Relaxed structures: F-43m AlAs(110) on P63mc ZnS(10-10) [4H polytype]

6 cells of AlAs(110) on 3 of ZnS(10-10), with [001] along [1-210]; the film is strained by +3.4% and +0.5% in the plane and −0.7% along its normal. The learned potential PET-MAD placed the film on the substrate, for up to three pairs of terminations. DFT then relaxed up to 6 Å on each side of the interface, with the rest of the substrate held and the rest of the film rigid, and the same atoms of each slab alone.

The interface (54 Al, 54 As, 72 S and 72 Zn atoms), relaxed in r2SCAN+rVV10:
252
Lattice="11.3877 0 0 0 12.425 0 0 0 50.4" pbc="T T F"
S 3.791 0.62 6.91
S 7.587 0.62 6.91
S 11.383 0.62 6.91
Zn -0.001 2.664 7.589
Zn 3.795 2.664 7.589
Zn 7.591 2.664 7.589
S 1.896 9.954 8.041
S 5.692 9.954 8.041
S 9.488 9.954 8.041
Zn 1.893 12.233 7.97
Zn 5.689 12.233 7.97
Zn 9.485 12.233 7.97
S 1.896 3.836 8.135
S 5.692 3.836 8.135
S 9.488 3.836 8.135
Zn 1.893 6.008 8.714
Zn 5.689 6.008 8.714
Zn 9.485 6.008 8.714
Zn 3.795 9.543 9.184
Zn 7.59 9.543 9.184
Zn 11.386 9.543 9.184
S 3.792 7.029 9.292
S 7.588 7.029 9.292
S 11.384 7.029 9.292
S 1.897 0.694 10.287
S 5.692 0.694 10.287
S 9.488 0.694 10.287
Zn 1.897 2.979 10.42
Zn 5.693 2.979 10.42
Zn 9.489 2.979 10.42
S -0.001 3.869 11.43
S 3.795 3.869 11.43
S 7.591 3.869 11.43
Zn -0.001 12.41 11.439
Zn 3.795 12.41 11.439
Zn 7.591 12.41 11.439
Zn 0 6.196 11.502
Zn 3.796 6.196 11.502
Zn 7.592 6.196 11.502
S 0 10.081 11.463
S 3.795 10.081 11.463
S 7.591 10.081 11.463
S 1.898 6.989 12.543
S 5.694 6.989 12.543
S 9.49 6.989 12.543
Zn 1.898 9.319 12.543
Zn 5.694 9.319 12.543
Zn 9.49 9.319 12.543
S 0 0.776 13.639
S 3.796 0.776 13.639
S 7.592 0.776 13.639
Zn 0 3.107 13.639
Zn 3.796 3.107 13.639
Zn 7.592 3.107 13.639
S 1.898 3.886 14.735
S 5.694 3.886 14.735
S 9.49 3.886 14.735
Zn 1.898 6.209 14.735
Zn 5.694 6.209 14.735
Zn 9.49 6.209 14.735
S 1.898 10.098 14.735
S 5.694 10.098 14.735
S 9.49 10.098 14.735
Zn 1.898 12.422 14.735
Zn 5.694 12.422 14.735
Zn 9.49 12.422 14.735
S 0 6.989 15.831
S 3.796 6.989 15.831
S 7.592 6.989 15.831
Zn 0 9.319 15.831
Zn 3.796 9.319 15.831
Zn 7.592 9.319 15.831
S 1.898 0.776 16.927
S 5.694 0.776 16.927
S 9.49 0.776 16.927
Zn 1.898 3.107 16.927
Zn 5.694 3.107 16.927
Zn 9.49 3.107 16.927
S 0 3.886 18.022
S 3.796 3.886 18.022
S 7.592 3.886 18.022
Zn 0 6.209 18.022
Zn 3.796 6.209 18.022
Zn 7.592 6.209 18.022
S 0 10.098 18.022
S 3.796 10.098 18.022
S 7.592 10.098 18.022
Zn 0 12.422 18.022
Zn 3.796 12.422 18.022
Zn 7.592 12.422 18.022
S 1.898 6.989 19.118
S 5.694 6.989 19.118
S 9.49 6.989 19.118
Zn 1.898 9.319 19.118
Zn 5.694 9.319 19.118
Zn 9.49 9.319 19.118
S 0 0.776 20.214
S 3.796 0.776 20.214
S 7.592 0.776 20.214
Zn 0 3.107 20.214
Zn 3.796 3.107 20.214
Zn 7.592 3.107 20.214
S 1.892 3.885 21.276
S 5.702 3.899 21.317
Zn 2.002 6.225 21.312
Zn 5.571 6.238 21.317
Zn 9.515 6.166 21.285
S 1.884 10.14 21.25
S 5.737 10.091 21.309
S 9.444 10.094 21.315
Zn 5.675 12.405 21.266
Zn 9.502 12.419 21.26
Zn 1.904 0.035 21.404
S 9.48 3.845 21.452
Zn 3.786 9.245 22.221
S 7.57 6.912 22.289
S 0.049 6.956 22.325
Zn 11.382 9.275 22.262
Zn 7.592 9.219 22.449
S 3.775 6.989 22.518
S 5.653 0.835 23.439
Zn 1.909 3.12 23.448
S 9.5 0.816 23.465
Zn 5.657 3.203 23.529
S 1.887 0.781 23.662
Zn 9.498 3.137 23.751
Zn 7.562 12.324 24.093
Zn 7.638 5.995 24.431
S 0.009 10.18 24.417
S 3.707 10.332 24.353
Zn 11.352 6.084 24.485
S 3.744 3.664 24.647
Zn 11.307 0.066 24.699
S 7.568 10.165 24.688
S 0.126 3.755 24.776
Zn 3.872 0.271 24.861
S 7.46 3.683 25.011
Zn 1.934 9.144 25.04
S 9.439 6.995 25.294
S 5.828 7.071 25.335
Zn 5.469 9.32 25.302
Zn 9.557 9.22 25.487
Zn 3.862 5.718 25.593
S 1.831 6.997 25.721
As 4.944 0.924 27.113
As 10.684 0.867 27.125
Al 6.351 3.129 27.19
Al 0.352 3.122 27.347
As 10.462 5.1 27.564
As 4.897 5.018 27.706
Al 0.548 7.026 27.681
Al 6.131 7.104 27.654
As 10.677 9.22 27.653
As 4.934 9.271 27.702
Al 0.383 11.325 28.006
Al 6.067 11.345 27.956
Al 3.581 1.014 29.294
Al 9.256 0.968 29.286
As 2.045 2.958 29.267
As 7.787 2.966 29.269
As 7.817 7.109 29.449
Al 9.203 5.031 29.537
As 2.128 7.094 29.539
Al 9.181 9.159 29.545
As 2.217 11.341 29.521
As 7.909 11.316 29.479
Al 3.452 4.974 29.584
Al 3.435 9.185 29.578
As 4.95 0.932 31.379
As 10.63 0.94 31.375
Al 0.688 2.969 31.379
Al 6.395 2.957 31.373
Al 6.347 7.119 31.433
Al 6.359 11.305 31.45
As 4.984 5.021 31.494
As 10.663 5.029 31.5
Al 0.636 7.113 31.477
As 4.982 9.213 31.479
As 10.675 9.216 31.487
Al 0.65 11.317 31.468
Al 3.509 0.917 33.43
Al 9.202 0.917 33.43
As 2.115 2.988 33.429
As 7.809 2.988 33.429
Al 3.509 5.059 33.43
Al 9.202 5.059 33.43
As 2.115 7.13 33.429
As 7.809 7.13 33.429
Al 3.509 9.201 33.43
Al 9.202 9.201 33.43
As 2.115 11.272 33.429
As 7.809 11.272 33.429
As 4.962 0.917 35.419
As 10.656 0.917 35.419
Al 0.662 2.988 35.419
Al 6.356 2.988 35.419
As 4.962 5.059 35.419
As 10.656 5.059 35.419
Al 0.662 7.13 35.419
Al 6.356 7.13 35.419
As 4.962 9.201 35.419
As 10.656 9.201 35.419
Al 0.662 11.272 35.419
Al 6.356 11.272 35.419
Al 3.509 0.917 37.408
Al 9.202 0.917 37.408
As 2.115 2.988 37.408
As 7.809 2.988 37.408
Al 3.509 5.059 37.408
Al 9.202 5.059 37.408
As 2.115 7.13 37.408
As 7.809 7.13 37.408
Al 3.509 9.201 37.408
Al 9.202 9.201 37.408
As 2.115 11.272 37.408
As 7.809 11.272 37.408
As 4.936 0.92 39.413
As 10.63 0.92 39.413
Al 0.65 2.991 39.38
Al 6.343 2.991 39.38
As 4.936 5.061 39.413
As 10.63 5.061 39.413
Al 0.65 7.132 39.38
Al 6.343 7.132 39.38
As 4.936 9.203 39.413
As 10.63 9.203 39.413
Al 0.65 11.274 39.38
Al 6.343 11.274 39.38
As 2.13 2.986 41.374
As 7.824 2.986 41.374
As 2.13 7.127 41.374
As 7.824 7.127 41.374
As 2.13 11.269 41.374
As 7.824 11.269 41.374
Al 3.522 0.915 41.469
Al 9.216 0.915 41.469
Al 3.522 5.057 41.469
Al 9.216 5.057 41.469
Al 3.522 9.198 41.469
Al 9.216 9.198 41.469
Al 0.244 2.99 42.906
Al 5.938 2.99 42.906
Al 0.244 7.131 42.906
Al 5.938 7.131 42.906
Al 0.244 11.273 42.906
Al 5.938 11.273 42.906
As 4.81 0.915 43.561
As 10.504 0.915 43.561
As 4.81 5.057 43.561
As 10.504 5.057 43.561
As 4.81 9.198 43.561
As 10.504 9.198 43.561

The strained slab of F-43m AlAs(110) alone (54 Al and 54 As atoms), relaxed in r2SCAN+rVV10:
108
Lattice="11.3877 0 0 0 12.425 0 0 0 30.24" pbc="T T F"
As 4.628 1.178 6.982
As 10.322 1.179 6.981
As 4.627 5.32 6.981
As 10.322 5.32 6.982
As 4.627 9.462 6.981
As 10.321 9.462 6.981
Al 0.063 3.253 7.635
Al 5.758 3.253 7.635
Al 0.064 7.395 7.635
Al 5.757 7.394 7.634
Al 0.063 11.536 7.634
Al 5.757 11.536 7.635
Al 3.344 1.179 9.072
Al 9.036 1.178 9.072
Al 3.343 5.319 9.072
Al 9.037 5.319 9.074
Al 3.343 9.462 9.072
Al 9.037 9.461 9.072
As 1.949 3.249 9.166
As 7.644 3.25 9.164
As 1.95 7.391 9.165
As 7.644 7.391 9.165
As 1.949 11.534 9.165
As 7.643 11.532 9.166
As 4.763 1.184 11.126
As 10.455 1.181 11.126
As 4.762 5.325 11.125
As 10.457 5.325 11.126
As 4.762 9.466 11.126
As 10.456 9.467 11.126
Al 0.473 3.253 11.159
Al 6.169 3.255 11.157
Al 0.474 7.395 11.158
Al 6.168 7.395 11.158
Al 0.474 11.538 11.158
Al 6.166 11.537 11.159
Al 3.332 1.181 13.128
Al 9.026 1.181 13.128
As 1.939 3.252 13.128
As 7.632 3.252 13.128
Al 3.332 5.322 13.128
Al 9.026 5.322 13.128
As 1.939 7.393 13.128
As 7.632 7.393 13.128
Al 3.332 9.464 13.128
Al 9.026 9.464 13.128
As 1.939 11.535 13.128
As 7.632 11.535 13.128
As 4.785 1.181 15.117
As 10.479 1.181 15.117
Al 0.485 3.252 15.117
Al 6.179 3.252 15.117
As 4.785 5.322 15.117
As 10.479 5.322 15.117
Al 0.485 7.393 15.117
Al 6.179 7.393 15.117
As 4.785 9.464 15.117
As 10.479 9.464 15.117
Al 0.485 11.535 15.117
Al 6.179 11.535 15.117
Al 3.332 1.181 17.107
Al 9.026 1.181 17.107
As 1.939 3.252 17.106
As 7.632 3.252 17.106
Al 3.332 5.322 17.107
Al 9.026 5.322 17.107
As 1.939 7.393 17.106
As 7.632 7.393 17.106
Al 3.332 9.464 17.107
Al 9.026 9.464 17.107
As 1.939 11.535 17.106
As 7.632 11.535 17.106
As 4.76 1.183 19.111
As 10.453 1.183 19.111
Al 0.473 3.254 19.078
Al 6.167 3.254 19.078
As 4.76 5.325 19.111
As 10.453 5.325 19.111
Al 0.473 7.396 19.078
Al 6.167 7.396 19.078
As 4.76 9.466 19.111
As 10.453 9.466 19.111
Al 0.473 11.537 19.078
Al 6.167 11.537 19.078
As 1.953 3.249 21.073
As 7.647 3.249 21.073
As 1.953 7.391 21.073
As 7.647 7.391 21.073
As 1.953 11.532 21.073
As 7.647 11.532 21.073
Al 3.345 1.178 21.167
Al 9.039 1.178 21.167
Al 3.345 5.32 21.167
Al 9.039 5.32 21.167
Al 3.345 9.462 21.167
Al 9.039 9.462 21.167
Al 0.068 3.253 22.604
Al 5.762 3.253 22.604
Al 0.068 7.395 22.604
Al 5.762 7.395 22.604
Al 0.068 11.536 22.604
Al 5.762 11.536 22.604
As 4.634 1.178 23.259
As 10.328 1.178 23.259
As 4.634 5.32 23.259
As 10.328 5.32 23.259
As 4.634 9.462 23.259
As 10.328 9.462 23.259
